Relaxed structures: amorphous Al52Si25P23 oxide

A learned potential made each cell by melting and quenching, and DFT then relaxed it at 0 K.

A cell of the glass, with its volume free (Al18O65P8Si9), relaxed in r2SCAN+rVV10:
100
Lattice="10.9649 0 0 0 10.9649 0 0 0 10.9649" pbc="T T T"
O 8.386 2.868 0.229
O 7.447 8.107 0.176
O 2.38 9.373 0.328
O 1.977 0.878 0.601
Al 9.003 1.208 0.663
O 10.091 8.831 0.835
O 7.664 10.963 0.767
P 5.543 5.156 1.002
O 7.002 4.798 1.124
O 10.43 0.528 1.315
O 5.413 6.655 1.35
O 10.917 3.643 1.414
O 4.688 4.248 1.837
Al 6.914 7.564 1.792
Si 0.899 0.661 1.931
Al 7.938 3.495 1.923
Al 2.507 9.203 2.104
O 9.581 6.981 2.347
Si 9.543 8.653 2.315
O 8.344 1.721 2.442
O 2.225 3.975 2.526
O 7.876 9.026 2.515
O 4.086 9.87 2.496
O 3.785 1.472 2.622
P 0.802 3.435 2.585
Al 7.571 10.869 2.581
O 1.499 10.411 2.734
O 1.001 1.916 2.949
Al 3.745 3.228 2.911
O 8.926 4.642 2.883
O 2.011 7.713 2.919
O 5.941 0.383 2.959
P 4.459 0.226 3.204
O 7.358 6.575 3.226
P 8.797 6.062 3.342
O 6.851 3.264 3.49
O 10.253 9.405 3.478
O 0.22 3.94 3.955
Al 7.914 1.94 4.261
O 8.031 0.155 4.362
P 2.005 7.382 4.409
O 4.376 3.43 4.508
O 4.128 0.127 4.702
O 1.638 5.935 4.739
O 9.448 6.306 4.693
Si 5.929 3.566 4.816
O 3.363 7.844 4.93
O 9.291 2.431 5.133
O 0.777 8.015 5.195
Al 10.646 9.458 5.153
Si 10.628 3.207 5.3
O 6.321 4.947 5.514
Al 0.019 6.121 5.565
O 0.799 10.74 5.623
O 6.611 2.314 5.688
O 6.32 9.716 5.72
Si 7.843 10.262 5.801
O 0.866 2.262 5.866
O 9.092 9.269 5.893
Al 4.903 10.586 6.19
O 10.466 4.481 6.286
Al 4.159 7.759 6.491
P 0.911 0.908 6.628
O 5.657 7.061 6.876
O 7.877 0.342 7.044
Si 6.352 5.624 6.993
O 4.091 9.383 7.236
O 2.291 0.953 7.286
O 10.641 6.54 7.268
O 2.843 6.884 7.291
O 5.057 0.938 7.427
Al 6.758 1.623 7.35
O 7.856 5.606 7.518
O 10.738 0.857 7.611
Al 9.488 5.122 7.751
O 5.318 4.696 7.907
O 10.808 9.122 8.047
Al 3.601 1.367 8.358
Si 10.863 7.61 8.477
O 7.283 2.53 8.715
P 2.754 6.827 8.803
O 9.59 3.853 8.913
Al 10.126 10.67 8.868
Al 4.308 9.424 9.018
O 3.834 2.878 9.143
Si 4.375 4.383 9.161
O 3.033 5.379 9.236
O 1.338 7.19 9.233
O 3.744 7.799 9.439
Si 8.667 2.707 9.542
O 9.776 6.997 9.506
O 3.221 10.9 9.544
O 8.758 9.664 9.557
O 5.75 9.953 9.67
O 9.38 1.213 9.785
O 0.723 10.614 9.828
Al 7.232 9.845 10.442
O 5.159 4.908 10.489
Al 9.121 8.204 10.516
P 2 10.666 10.562

A cell of the glass, with its volume free (Al18O65P8Si9), relaxed in r2SCAN+rVV10:
100
Lattice="10.8479 0 0 0 10.8479 0 0 0 10.8479" pbc="T T T"
O 1.232 2.476 0.04
O 2.092 8.434 0.191
Si 7.287 0.674 0.417
O 1.763 5.984 0.571
O 9.61 9.07 0.689
Si 9.987 10.634 0.684
Al 1.888 1.007 0.842
O 5.386 5.256 0.952
O 6.836 7.961 1.108
O 8.661 0.599 1.244
O 6.038 1.107 1.282
O 0.489 0.185 1.431
Al 2.27 7.529 1.62
Al 5.74 6.661 1.783
O 10.719 4.499 1.947
Si 1.424 5.005 1.866
Al 8.654 8.265 1.867
O 3.12 1.397 2.017
O 4.171 7.523 2.005
O 2.539 3.95 2.096
O 9.293 6.692 2.293
Al 4.739 0.846 2.355
O 4.736 9.946 2.728
O 1.513 6.395 2.844
Si 9.656 5.281 2.895
O 2.458 8.829 2.943
P 3.966 8.699 3.084
O 8.26 4.482 3.247
Al 3.018 2.724 3.287
O 6.472 6.287 3.285
O 8.754 9.269 3.259
O 4.778 2.042 3.679
O 1.39 2.056 3.827
P 7.151 5.229 4.119
O 4.466 8.042 4.348
O 10.539 5.284 4.374
Al 0.81 6.805 4.429
O 10.761 10.83 4.356
O 3.112 4.092 4.542
Si 9.739 9.465 4.506
O 6.189 4.199 4.64
O 10.77 8.214 4.602
P 0.758 1.154 4.879
Al 6.058 2.431 4.869
O 7.68 1.924 5.165
O 7.903 5.978 5.195
O 10.542 2.138 5.543
O 2.14 6.304 5.499
Al 10.661 3.915 5.597
P 2.611 4.823 5.741
O 5.192 10.18 5.719
O 1.877 0.7 5.795
O 8.839 9.68 5.803
Al 4.378 8.65 5.968
O 5.302 1.79 6.328
O 1.356 4.155 6.338
O 2.684 8.961 6.306
Al 8.587 2.287 6.565
O 9.215 4.011 6.556
O 3.693 4.87 6.804
Al 8.269 5.491 6.841
P 5.325 0.371 6.856
O 4.859 7.569 7.222
Al 2.435 10.544 7.241
Al 8.303 10.22 7.317
O 9.376 6.643 7.451
O 0.362 8.219 7.451
O 9.268 0.897 7.585
O 6.775 5.714 7.621
Al 2.07 7.924 7.631
O 6.641 10.823 7.578
O 4.081 0.239 7.732
O 7.412 2.816 7.84
O 0.957 0.024 8.06
Si 5.76 6.744 8.249
P 9.962 7.809 8.226
O 8.972 8.959 8.382
Al 3.263 5.06 8.467
Si 10.6 0.859 8.587
O 0.235 2.456 8.609
O 2.097 6.393 8.577
O 2.767 9.12 8.693
O 2.466 3.646 9.085
O 4.761 5.711 9.165
P 6.99 2.922 9.271
O 6.495 7.7 9.347
O 5.453 3.032 9.491
P 1.071 3.278 9.627
O 10.405 7.283 9.602
O 0.28 4.569 9.798
Al 0.889 6.222 9.899
O 10.089 0.34 9.991
O 7.567 1.722 10.028
O 7.429 4.246 9.953
Si 3.085 9.428 10.243
Al 5.698 4.63 10.293
O 7.033 10.114 10.469
O 2.843 0.11 10.563
Si 6.23 8.74 10.564
O 4.642 8.99 10.617

A cell of the glass, with its volume free (Al18O65P8Si9), relaxed in r2SCAN+rVV10:
100
Lattice="10.7902 0 0 0 10.7902 0 0 0 10.7902" pbc="T T T"
O 3.043 7.715 0.078
O 4.976 5.098 0.193
O 0.576 6.024 0.178
Al 6.472 8.083 0.17
O 7.954 8.882 0.395
O 0.901 2.955 0.571
Si 2.139 6.498 0.665
O 1.321 0.255 0.888
Si 10.509 7.498 0.864
Si 4.788 0.228 1.086
Al 6.648 2.914 1.083
Si 6.162 5.674 1.073
O 5.521 9.56 1.31
O 5.641 1.546 1.363
O 8.509 0.283 1.629
O 9.449 6.328 1.582
O 1.167 7.584 1.696
O 5.954 7.158 1.752
Si 8.494 9.407 1.782
O 3.05 5.988 1.966
O 9.974 8.787 2.004
O 3.543 0.067 2.137
O 6.544 4.472 2.116
P 2 0.255 2.255
O 7.675 2.444 2.603
O 10.035 1.895 2.663
O 0.285 4.67 2.672
P 8.696 1.272 2.795
Al 5.704 8.602 2.824
O 1.888 1.641 2.912
Al 0.656 2.917 2.852
P 9.948 5.702 2.937
O 7.51 9.096 3.069
O 1.51 9.899 3.09
P 3.176 6.545 3.381
Al 0.673 8.264 3.436
O 4.205 7.711 3.538
O 8.818 4.924 3.585
Al 7.418 3.935 3.765
O 10.314 6.856 3.81
O 1.952 7.025 4.048
O 8.428 0.539 4.085
O 3.792 5.316 4.065
O 5.558 9.445 4.41
O 0.533 2.875 4.744
Al 7.219 10.12 4.712
O 6.139 4.495 4.792
O 0.375 8.894 5.1
O 8.161 2.979 5.221
Si 4.863 5.251 5.29
Al 4.445 8.461 5.406
Al 9.861 3.25 5.719
O 2.802 8.861 5.843
O 6.535 0.544 5.948
O 5.093 6.75 5.876
O 1.511 0.144 5.99
Al 1.342 1.845 6.027
O 8.022 9.174 5.968
P 1.386 9.411 6.101
Al 7.076 2.168 6.43
O 3.954 4.597 6.452
O 2.908 2.431 6.573
O 10.039 4.739 6.575
O 10.586 2.095 6.949
O 5.474 2.76 6.876
O 5.233 8.782 7.014
P 4.06 3.217 7.174
Al 5.727 10.449 7.308
P 8.38 9.541 7.407
O 9.445 10.667 7.396
O 0.902 9.037 7.503
Al 5.336 7.105 7.707
O 8.167 2.146 7.791
O 4.391 0.556 7.879
P 10.189 5.169 8.028
Si 9.566 1.395 8.072
O 0.183 6.462 8.066
O 8.957 8.314 8.061
O 7.194 10.061 8.226
O 5.917 5.571 8.431
O 3.704 6.774 8.496
Al 10.636 8.102 8.537
O 3.863 3.56 8.642
O 8.8 5.318 8.633
O 0.202 4.131 8.84
O 3.03 9.411 8.927
Si 3.355 0.224 9.058
O 2.048 1.132 9.16
Al 7.297 5.011 9.447
Al 4.166 5.143 9.429
O 10.133 1.304 9.548
Si 3.723 8.103 9.487
O 5.374 8.171 9.595
O 10.53 8.27 10.253
O 4.232 0.318 10.406
Al 0.857 1.422 10.422
O 7.216 3.562 10.405
Al 1.006 4.387 10.377
O 2.599 5.19 10.37
O 7.188 6.304 10.715

A cell of the glass, with its volume free (Al18O65P8Si9), relaxed in r2SCAN+rVV10:
100
Lattice="10.8518 0 0 0 10.8518 0 0 0 10.8518" pbc="T T T"
O 0.55 1.532 0.423
O 5.164 2.024 0.359
Al 0.893 7.948 0.404
O 1.432 6.177 0.496
Si 2.112 2.172 0.56
Si 10.214 2.602 0.929
O 10.007 7.214 0.934
O 0.305 3.905 1.076
P 7.821 10.212 1.248
Al 5.278 3.59 1.257
O 9.354 10.067 1.364
O 7.118 3.777 1.52
Al 10.81 5.507 1.628
O 7.353 0.705 1.816
O 4.24 4.901 1.819
Al 5.586 1.02 1.863
O 7.189 9.015 1.928
O 2.664 1.809 1.972
O 1.077 8.702 2.104
O 9.161 5.013 2.158
O 5.068 7.268 2.162
O 4.979 10.351 2.283
O 9.846 2.083 2.427
Al 10.319 9.336 2.615
P 7.843 4.548 2.657
P 4.195 6.143 2.669
O 5.043 2.455 2.803
O 2.773 6.635 2.786
Al 5.591 8.836 2.908
O 6.96 5.672 3.06
O 0.397 6.001 3.237
Al 2.268 8.212 3.346
Al 3.463 1.903 3.539
O 9.731 7.962 3.525
O 8.075 3.537 3.804
Si 9.411 2.598 3.865
O 10.398 10.452 3.942
O 3.723 8.914 3.982
O 2.106 2.825 4.209
O 4.602 5.712 4.152
P 10.667 6.99 4.225
O 6.372 8.017 4.43
O 10.583 3.492 4.56
Al 6.325 6.264 4.59
O 3.6 0.627 4.67
O 1.119 7.792 4.725
O 8.893 1.359 4.751
P 9.442 10.783 5.084
P 1.155 3.363 5.235
O 8.239 9.893 5.206
O 9.92 6.349 5.334
Si 3.877 10.023 5.28
O 1.668 4.754 5.606
Al 3.434 5.19 5.623
O 7.201 5.389 5.749
O 4.217 3.666 5.93
Al 6.865 8.999 5.907
O 5.372 9.904 5.88
O 3.442 6.737 6.296
O 2.714 9.51 6.293
O 10.23 0.027 6.358
O 0.911 2.482 6.444
Al 2.174 7.876 6.404
Al 8.571 6.121 6.462
O 6.531 2.68 6.869
O 7.727 7.646 6.904
O 9.024 2.348 7.247
Al 10.586 1.474 7.3
Si 5.017 3.327 7.274
O 0.922 7.28 7.401
O 9.651 5.565 7.729
P 7.676 2.508 7.897
O 5.157 4.77 7.999
O 6.975 9.573 8.107
Si 0.204 6.148 8.225
O 4.358 2.321 8.321
Al 7.16 7.898 8.563
O 7.369 1.242 8.736
O 0.244 0.871 8.754
O 7.621 3.707 8.799
O 1.212 5.067 8.944
O 5.928 6.915 9.21
Si 6.704 10.683 9.225
Si 5.152 5.539 9.413
O 10.578 7.043 9.577
O 5.166 10.752 9.561
Al 4.34 1.382 9.747
O 3.612 5.808 9.903
O 8.324 7.919 9.916
Al 1.092 0.161 9.99
O 2.67 1.066 10.284
Si 2.189 5.134 10.251
P 9.28 6.896 10.422
O 1.142 9.358 10.363
Al 7.722 4.012 10.528
O 5.879 4.561 10.544
O 8.698 5.522 10.499
O 7.548 10.28 10.575
O 8.963 2.775 10.839
O 2.536 3.613 10.762
